Relaxed crystal structures

Sr6ScGa(BO3)6 (R-3), relaxed in r2SCANh:
{"group": "R-3", "cell": {"a": 12.048, "c": 9.032}, "sites": [["Sr", "18f", 0.0404, 0.472, 0.3052], ["Sc", "3a", 0, 0, 0], ["Ga", "3b", 0, 0, 0.5], ["B", "18f", 0.0558, 0.1882, 0.2369], ["O", "18f", 0.0091, 0.2638, 0.1883], ["O", "18f", 0.0293, 0.8768, 0.1428], ["O", "18f", 0.0462, 0.1566, 0.3852]]}

Sr6ScAl(BO3)6 (R-3), relaxed in r2SCANh:
{"group": "R-3", "cell": {"a": 12.019, "c": 8.984}, "sites": [["Sr", "18f", 0.0401, 0.4727, 0.3048], ["Sc", "3a", 0, 0, 0], ["Al", "3b", 0, 0, 0.5], ["B", "18f", 0.0558, 0.1862, 0.2389], ["O", "18f", 0.0107, 0.264, 0.1914], ["O", "18f", 0.028, 0.8755, 0.143], ["O", "18f", 0.0437, 0.1499, 0.3861]]}

Sr6CaSn(BO3)6 (R-3), relaxed in r2SCANh:
{"group": "R-3", "cell": {"a": 12.289, "c": 9.185}, "sites": [["Sr", "18f", 0.0339, 0.4659, 0.3078], ["Ca", "3a", 0, 0, 0], ["Sn", "3b", 0, 0, 0.5], ["B", "18f", 0.0575, 0.1929, 0.2405], ["O", "18f", 0.0091, 0.2635, 0.1885], ["O", "18f", 0.0312, 0.8676, 0.1599], ["O", "18f", 0.0361, 0.1581, 0.388]]}

Sr6CdHf(BO3)6 (R-3), relaxed in r2SCANh:
{"group": "R-3", "cell": {"a": 12.217, "c": 9.296}, "sites": [["Sr", "18f", 0.0343, 0.4668, 0.3126], ["Cd", "3a", 0, 0, 0], ["Hf", "3b", 0, 0, 0.5], ["B", "18f", 0.0596, 0.1946, 0.2365], ["O", "18f", 0.009, 0.2648, 0.1886], ["O", "18f", 0.0314, 0.867, 0.1533], ["O", "18f", 0.044, 0.159, 0.3817]]}

Sr6YAl(BO3)6 (R-3), relaxed in r2SCANh:
{"group": "R-3", "cell": {"a": 12.141, "c": 9.073}, "sites": [["Sr", "18f", 0.042, 0.4724, 0.3044], ["Y", "3a", 0, 0, 0], ["Al", "3b", 0, 0, 0.5], ["B", "18f", 0.0572, 0.19, 0.2441], ["O", "18f", 0.0087, 0.2631, 0.1952], ["O", "18f", 0.0312, 0.8703, 0.1512], ["O", "18f", 0.0411, 0.1493, 0.3884]]}

Sr6CaHf(BO3)6 (R-3), relaxed in r2SCANh:
{"group": "R-3", "cell": {"a": 12.279, "c": 9.308}, "sites": [["Sr", "18f", 0.036, 0.4662, 0.3128], ["Ca", "3a", 0, 0, 0], ["Hf", "3b", 0, 0, 0.5], ["B", "18f", 0.0594, 0.196, 0.2379], ["O", "18f", 0.0064, 0.2638, 0.191], ["O", "18f", 0.0349, 0.8672, 0.154], ["O", "18f", 0.0433, 0.1586, 0.3826]]}
